Relaxed crystal structures

Ta2Re2C3 (R-3m), relaxed in r2SCAN:
{"group": "R-3m", "cell": {"a": 3.123, "c": 28.871}, "sites": [["Ta", "6c", 0, 0, 0.2867], ["Re", "6c", 0, 0, 0.1251], ["C", "3a", 0, 0, 0], ["C", "6c", 0, 0, 0.4254]]}

Ta3Os2C3 (I4/mmm), relaxed in r2SCAN:
{"group": "I4/mmm", "cell": {"a": 3.102, "c": 19.973}, "sites": [["Ta", "2a", 0, 0, 0], ["Ta", "4e", 0, 0, 0.3862], ["Os", "4e", 0, 0, 0.2083], ["C", "2b", 0, 0, 0.5], ["C", "4e", 0, 0, 0.1078]]}

Ta4Re3C4 (I4/mmm), relaxed in PBEsol:
{"group": "I4/mmm", "cell": {"a": 3.105, "c": 27.431}, "sites": [["Re", "2a", 0, 0, 0], ["Re", "4e", 0, 0, 0.4426], ["Ta", "4e", 0, 0, 0.1289], ["Ta", "4e", 0, 0, 0.2909], ["C", "4e", 0, 0, 0.3691], ["C", "4e", 0, 0, 0.2093]]}

Ta2WC2 (P4/nmm), relaxed in r2SCAN:
{"group": "P4/nmm", "origin": 2, "cell": {"a": 3.166, "c": 12.153}, "sites": [["W", "2c", 0.25, 0.25, 0.0588], ["C", "2c", 0.25, 0.25, 0.2299], ["Ta", "2c", 0.25, 0.25, 0.4045], ["C", "2c", 0.25, 0.25, 0.5919], ["Ta", "2c", 0.25, 0.25, 0.7758]]}

Ta21Os8C18 (P-3), relaxed in r2SCAN:
{"group": "P-3", "cell": {"a": 5.446, "c": 22.288}, "sites": [["Os", "2d", "1/3", "2/3", 0.0376], ["Os", "6g", 0.8307, 0.6822, 0.0528], ["Ta", "2d", "1/3", "2/3", 0.1524], ["Ta", "2d", "1/3", "2/3", 0.8456], ["Ta", "2c", 0, 0, 0.1578], ["C", "6g", 0.6635, -0.0013, 0.2095], ["Ta", "6g", 0.3346, 0.0013, 0.2676], ["C", "2c", 0, 0, 0.326], ["C", "2d", "1/3", "2/3", 0.3259], ["C", "2d", "1/3", "2/3", 0.6736], ["Ta", "6g", 0.6664, -0.001, 0.3847], ["C", "6g", 0.333, -0.0005, 0.4419], ["Ta", "1b", 0, 0, 0.5], ["Ta", "2d", "1/3", "2/3", 0.5006]]}

Ta21Os8C18 (P-1), no spin, relaxed in r2SCAN:
{"group": "P-1", "cell": {"a": 5.462, "b": 5.461, "c": 22.24, "alpha": 92.34, "beta": 85.29, "gamma": 119.98}, "sites": [["Os", "2i", 0.2756, 0.6644, 0.0491], ["Os", "2i", 0.8177, 0.6666, 0.046], ["Os", "2i", 0.356, 0.208, 0.049], ["Os", "2i", 0.8193, 0.1282, 0.049], ["Ta", "2i", 0.1057, -0.0107, 0.1536], ["Ta", "2i", 0.4605, 0.6679, 0.1536], ["Ta", "2i", 0.7823, 0.3443, 0.1536], ["C", "2i", 0.7648, 0.0039, 0.2086], ["C", "2i", 0.1008, 0.6666, 0.2086], ["C", "2i", 0.4275, 0.3306, 0.2086], ["Ta", "2i", 0.4117, 0.0001, 0.2656], ["Ta", "2i", 0.0785, 0.3334, 0.2655], ["Ta", "2i", 0.7447, 0.6672, 0.268], ["C", "2i", 0.0583, -0.0001, 0.3254], ["C", "2i", 0.3921, 0.6669, 0.3254], ["C", "2i", 0.7249, 0.3338, 0.3254], ["Ta", "2i", 0.7056, 0.0017, 0.3844], ["Ta", "2i", 0.04, 0.6667, 0.3843], ["Ta", "2i", 0.3707, 0.3322, 0.3843], ["C", "2i", 0.3531, 0.0004, 0.4417], ["C", "2i", 0.0198, 0.3333, 0.4417], ["C", "2i", 0.6859, 0.6664, 0.4416], ["Ta", "1b", 0, 0, 0.5], ["Ta", "2i", 0.3329, 0.6666, 0.5]]}

Ta12Os8C11 (P-3), relaxed in r2SCAN:
{"group": "P-3", "cell": {"a": 5.464, "c": 43.717}, "sites": [["Os", "2d", "1/3", "2/3", 0.0252], ["Os", "6g", 0.8317, 0.6672, 0.025], ["Os", "2d", "1/3", "2/3", 0.9259], ["Os", "6g", 0.1711, 0.3326, 0.0739], ["Os", "2d", "1/3", "2/3", 0.1233], ["Os", "6g", 0.8115, 0.6603, 0.123], ["Ta", "6g", 0.6538, -0.0135, 0.1773], ["C", "6g", 0.3346, 0.0046, 0.2049], ["Ta", "2c", 0, 0, 0.2336], ["Ta", "2d", "1/3", "2/3", 0.2353], ["Ta", "2d", "1/3", "2/3", 0.7663], ["C", "6g", 0.6664, -0.0003, 0.2643], ["Ta", "6g", 0.3333, 0.0028, 0.2943], ["C", "2c", 0, 0, 0.3232], ["C", "2d", "1/3", "2/3", 0.323], ["C", "2d", "1/3", "2/3", 0.6768], ["Ta", "6g", 0.6674, 0.0006, 0.3524], ["C", "6g", 0.3333, -0.0005, 0.3822], ["Ta", "2c", 0, 0, 0.4119], ["Ta", "2d", "1/3", "2/3", 0.4119], ["Ta", "2d", "1/3", "2/3", 0.5881], ["C", "6g", 0.6665, -0.0001, 0.4411], ["Ta", "6g", 0.3332, 0.0003, 0.4702], ["C", "1b", 0, 0, 0.5], ["C", "2d", "1/3", "2/3", 0.5]]}

Ta27Os16C26 (P-3), no spin, relaxed in r2SCAN:
{"group": "P-3", "cell": {"a": 5.473, "c": 31.928}, "sites": [["Os", "2d", "1/3", "2/3", 0.9654], ["Os", "6g", 0.1745, 0.3334, 0.0333], ["Os", "2d", "1/3", "2/3", 0.1025], ["Os", "6g", 0.8287, 0.6776, 0.1008], ["C", "2d", "1/3", "2/3", 0.8612], ["Ta", "6g", 0.6546, -0.0079, 0.1793], ["C", "6g", 0.335, 0.0058, 0.2172], ["Ta", "2c", 0, 0, 0.2569], ["Ta", "2d", "1/3", "2/3", 0.2589], ["Ta", "2d", "1/3", "2/3", 0.7426], ["C", "6g", 0.6669, -0.0012, 0.2984], ["Ta", "6g", 0.3336, 0.0022, 0.3392], ["C", "2c", 0, 0, 0.3791], ["C", "2d", "1/3", "2/3", 0.3789], ["C", "2d", "1/3", "2/3", 0.6209], ["Ta", "6g", 0.6669, 0.0005, 0.4193], ["C", "6g", 0.3332, -0.0005, 0.4597], ["Ta", "1b", 0, 0, 0.5], ["Ta", "2d", "1/3", "2/3", 0.5]]}

Ta38Os14C33 (P-3), relaxed in PBEsol:
{"group": "P-3", "cell": {"a": 5.445, "c": 39.39}, "sites": [["Os", "2d", "1/3", "2/3", 0.9723], ["Os", "6g", 0.1695, 0.332, 0.0269], ["Ta", "2d", "1/3", "2/3", 0.0822], ["Os", "6g", 0.8188, 0.6634, 0.0828], ["Ta", "6g", 0.6581, -0.0091, 0.1441], ["C", "6g", 0.334, 0.004, 0.1744], ["Ta", "2c", 0, 0, 0.2067], ["Ta", "2d", "1/3", "2/3", 0.2077], ["Ta", "2d", "1/3", "2/3", 0.7933], ["C", "6g", 0.6668, 0.0001, 0.2399], ["Ta", "6g", 0.3334, 0.001, 0.2731], ["C", "2c", 0, 0, 0.305], ["C", "2d", "1/3", "2/3", 0.3049], ["C", "2d", "1/3", "2/3", 0.695], ["Ta", "6g", 0.6664, -0.0001, 0.3372], ["C", "6g", 0.3333, 0, 0.3701], ["Ta", "2c", 0, 0, 0.4027], ["Ta", "2d", "1/3", "2/3", 0.4028], ["Ta", "2d", "1/3", "2/3", 0.5973], ["C", "6g", 0.6667, 0, 0.435], ["Ta", "6g", 0.3335, 0.0001, 0.4673], ["C", "1b", 0, 0, 0.5], ["C", "2d", "1/3", "2/3", 0.5]]}

Ta36Os8C35 (P-3), no spin, relaxed in r2SCAN:
{"group": "P-3", "cell": {"a": 5.472, "c": 35.329}, "sites": [["Os", "2d", "1/3", "2/3", 0.0317], ["Os", "6g", 0.8201, 0.6747, 0.0299], ["C", "2d", "1/3", "2/3", 0.9348], ["Ta", "6g", 0.6565, -0.006, 0.1009], ["C", "6g", 0.3359, 0.0055, 0.1353], ["Ta", "2c", 0, 0, 0.1709], ["Ta", "2d", "1/3", "2/3", 0.1727], ["Ta", "2d", "1/3", "2/3", 0.8283], ["C", "6g", 0.6666, -0.0012, 0.2086], ["Ta", "6g", 0.3333, 0.0021, 0.2455], ["C", "2c", 0, 0, 0.2815], ["C", "2d", "1/3", "2/3", 0.2814], ["C", "2d", "1/3", "2/3", 0.7186], ["Ta", "6g", 0.6669, 0.0004, 0.3176], ["C", "6g", 0.3334, -0.0002, 0.3544], ["Ta", "2c", 0, 0, 0.391], ["Ta", "2d", "1/3", "2/3", 0.3911], ["Ta", "2d", "1/3", "2/3", 0.6091], ["C", "6g", 0.6666, 0, 0.4272], ["Ta", "6g", 0.3334, 0.0005, 0.4633], ["C", "1b", 0, 0, 0.5], ["C", "2d", "1/3", "2/3", 0.4999]]}

Ta27Os18C26 (P3), relaxed in r2SCAN:
{"group": "P3", "cell": {"a": 9.476, "c": 43.934}, "sites": [["Os", "3d", 0.3332, -0.0001, 0.0248], ["Os", "3d", 0.1671, 0.1685, 0.0254], ["Os", "3d", 0.5008, 0.8356, 0.0252], ["Os", "3d", 0.8341, 0.5021, 0.0253], ["Os", "1a", 0, 0, 0.0746], ["Os", "1b", "1/3", "2/3", 0.0736], ["Os", "1c", "2/3", "1/3", 0.0739], ["Os", "3d", 0.836, 0.1654, 0.0739], ["Os", "3d", 0.1685, 0.8328, 0.0738], ["Os", "3d", 0.5029, 0.4992, 0.0743], ["Os", "3d", 0.3294, -0.001, 0.124], ["Os", "3d", 0.1599, 0.1695, 0.1232], ["Os", "3d", 0.5033, 0.841, 0.1222], ["Os", "3d", 0.8352, 0.5086, 0.1224], ["C", "1b", "1/3", "2/3", 0.1498], ["C", "1c", "2/3", "1/3", 0.1499], ["Ta", "3d", 0.881, 0.7748, 0.1785], ["Ta", "3d", 0.2159, 0.4418, 0.1791], ["Ta", "3d", 0.5489, 0.1091, 0.1792], ["C", "3d", 0.7805, 0.8923, 0.2063], ["C", "3d", 0.1142, 0.5586, 0.2066], ["C", "3d", 0.4457, 0.2245, 0.2063], ["Ta", "1a", 0, 0, 0.2348], ["Ta", "1b", "1/3", "2/3", 0.2358], ["Ta", "1c", "2/3", "1/3", 0.2358], ["Ta", "3d", 0.3317, -0.0008, 0.2366], ["Ta", "3d", 0.6677, 0.0003, 0.2352], ["C", "3d", 0.8887, 0.7775, 0.2654], ["C", "3d", 0.2218, 0.4437, 0.2655], ["C", "3d", 0.5548, 0.1102, 0.2653], ["Ta", "3d", 0.7784, 0.8903, 0.2951], ["Ta", "3d", 0.1113, 0.5569, 0.2953], ["Ta", "3d", 0.446, 0.2243, 0.2953], ["C", "1a", 0, 0, 0.324], ["C", "1b", "1/3", "2/3", 0.3239], ["C", "1c", "2/3", "1/3", 0.3241], ["C", "3d", 0.3331, 0, 0.3239], ["C", "3d", 0.6669, -0.0001, 0.3241], ["Ta", "3d", 0.8891, 0.7776, 0.3531], ["Ta", "3d", 0.2228, 0.4449, 0.3531], ["Ta", "3d", 0.5559, 0.1113, 0.353], ["C", "3d", 0.7779, 0.8888, 0.3827], ["C", "3d", 0.1109, 0.5552, 0.3827], ["C", "3d", 0.4444, 0.2221, 0.3827], ["Ta", "1a", 0, 0, 0.4122], ["Ta", "1b", "1/3", "2/3", 0.4121], ["Ta", "1c", "2/3", "1/3", 0.4121], ["Ta", "3d", 0.3331, -0.0003, 0.4122], ["Ta", "3d", 0.6666, -0.0003, 0.4122], ["C", "3d", 0.8888, 0.7776, 0.4412], ["C", "3d", 0.2223, 0.4446, 0.4412], ["C", "3d", 0.5556, 0.1113, 0.4412], ["Ta", "3d", 0.7783, 0.8893, 0.4702], ["Ta", "3d", 0.1113, 0.5557, 0.4702], ["Ta", "3d", 0.4444, 0.2223, 0.4703], ["C", "1a", 0, 0, 0.4999], ["C", "1b", "1/3", "2/3", 0.4998], ["C", "1c", "2/3", "1/3", 0.4998], ["C", "3d", 0.3333, -0.0001, 0.4997], ["C", "3d", 0.6666, -0.0001, 0.4998], ["Ta", "3d", 0.8887, 0.7775, 0.5293], ["Ta", "3d", 0.222, 0.4442, 0.5293], ["Ta", "3d", 0.5556, 0.1112, 0.5293], ["C", "3d", 0.7778, 0.8888, 0.5584], ["C", "3d", 0.1111, 0.5554, 0.5583], ["C", "3d", 0.4443, 0.222, 0.5584], ["Ta", "1a", 0, 0, 0.5874], ["Ta", "1b", "1/3", "2/3", 0.5874], ["Ta", "1c", "2/3", "1/3", 0.5873], ["Ta", "3d", 0.3334, 0, 0.5875], ["Ta", "3d", 0.6665, 0, 0.5874], ["C", "3d", 0.8889, 0.7779, 0.6169], ["C", "3d", 0.2222, 0.4445, 0.6169], ["C", "3d", 0.5556, 0.1113, 0.6169], ["Ta", "3d", 0.7776, 0.8889, 0.6465], ["Ta", "3d", 0.1111, 0.5556, 0.6465], ["Ta", "3d", 0.4441, 0.2221, 0.6465], ["C", "1a", 0, 0, 0.6756], ["C", "1b", "1/3", "2/3", 0.6756], ["C", "1c", "2/3", "1/3", 0.6756], ["C", "3d", 0.3334, 0, 0.6756], ["C", "3d", 0.6666, 0, 0.6755], ["Ta", "3d", 0.8884, 0.7767, 0.7044], ["Ta", "3d", 0.2216, 0.443, 0.7043], ["Ta", "3d", 0.5549, 0.1098, 0.7044], ["C", "3d", 0.7782, 0.8897, 0.7341], ["C", "3d", 0.1116, 0.5564, 0.7341], ["C", "3d", 0.4449, 0.2231, 0.7341], ["Ta", "1a", 0, 0, 0.763], ["Ta", "1b", "1/3", "2/3", 0.7631], ["Ta", "1c", "2/3", "1/3", 0.7631], ["Ta", "3d", 0.3335, 0, 0.7639], ["Ta", "3d", 0.6667, 0.0001, 0.7643], ["C", "3d", 0.8863, 0.7749, 0.7932], ["C", "3d", 0.2196, 0.4414, 0.7932], ["C", "3d", 0.5529, 0.108, 0.7932], ["Ta", "3d", 0.7834, 0.89, 0.8206], ["Ta", "3d", 0.1169, 0.5565, 0.8206], ["Ta", "3d", 0.4502, 0.2233, 0.8206], ["C", "3d", 0.3336, 0.0001, 0.8503], ["Os", "1a", 0, 0, 0.8771], ["Os", "1b", "1/3", "2/3", 0.8768], ["Os", "1c", "2/3", "1/3", 0.8768], ["Os", "3d", 0.8304, 0.1587, 0.878], ["Os", "3d", 0.1639, 0.8255, 0.878], ["Os", "3d", 0.4971, 0.4922, 0.8782], ["Os", "3d", 0.3334, 0, 0.9269], ["Os", "3d", 0.1643, 0.1675, 0.9263], ["Os", "3d", 0.4975, 0.8341, 0.9266], ["Os", "3d", 0.8306, 0.5007, 0.9265], ["Os", "1a", 0, 0, 0.9768], ["Os", "1b", "1/3", "2/3", 0.9765], ["Os", "1c", "2/3", "1/3", 0.9764], ["Os", "3d", 0.8326, 0.1644, 0.9752], ["Os", "3d", 0.1658, 0.8315, 0.9753], ["Os", "3d", 0.499, 0.4975, 0.9754]]}
